Computed properties of LiYPo2 (R-3m)

The starting structure is a guess, made by putting other elements into another crystal's structure, with its cell estimated from like compounds, by learned potentials and a fit to DFT's volumes.

How was it computed?
PBEsol: plane-wave DFT (VASP), gave the structure
HSE06: hybrid DFT (VASP), at the PBEsol geometry
PET-MAD-S 1.6: machine-learned potential, relaxed for itself

Computing times, on virtual CPUs of a shared Intel Xeon server
Method | k-points | One run
PBEsol (VASP) | 10×10×10 | 3.6 min on 1 CPU
r2SCAN (VASP) | 10×10×10 | 4 min on 4 CPUs
TM (VASP) | 10×10×10 | 2.9 min on 2 CPUs
HSE06 (VASP) | 10×10×10 | 61 min on 16 CPUs
r2SCANh (VASP) | 4×4×4 | 7.2 min on 16 CPUs
PET-MAD-S 1.6 | n/a | under 1 s on 1 CPU
One run is the wall time to compute the 4-atom cell from scratch, at fixed geometry with those k-points, plus any analysis of its bands, orbitals and charges, which differs between methods. HSE06 (VASP) takes its exact exchange from every second k-point along each axis. Semilocal runs correct the energies, forces and stresses of r2SCANh (VASP) for a coarse k-mesh, and a single run's time leaves them out.

Spin-orbit coupling splits the 6p bands of Po by 2 eV or more, so the gaps, masses and densities of states of a method without it are rough.

Where are the atoms?
{"space_group": "R-3m (No. 166, hexagonal axes)", "abc_angstrom": [4.374, 4.374, 21.399], "angles": [90, 90, 120], "sites": [["Li", "3a", 0, 0, 0], ["Y", "3b", 0, 0, 0.5], ["Po", "6c", 0, 0, 0.2535]]}

Li has 6 Po at 3.05 Å; Y has 6 Po at 3.14 Å.

What does the calculation predict?
Property | Method and value
Band gap (eV) | PBEsol gives 0.55, HSE06 gives 1.22
Formation energy (eV/atom) | PBEsol gives −1.044, PET-MAD-S 1.6 gives −1.232
Volume per atom (Å³) | PBEsol gives 29.55, PET-MAD-S 1.6 gives 30.62
Bulk modulus (GPa) | PBEsol gives 34, PET-MAD-S 1.6 gives 33
Shear modulus (GPa) | PBEsol gives 20, PET-MAD-S 1.6 gives 17
Debye temperature from elasticity (K) | PBEsol gives 178, PET-MAD-S 1.6 gives 163

In PBEsol the gap is indirect; the valence edge is mainly Po p; the conduction edge is mainly Y d. The hybrid r2SCANh in the program VASP disagrees on the band gap, giving 1.60 eV.

What is known of its stability?
At 0 K, PBEsol finds no imaginary vibration at the zone centre.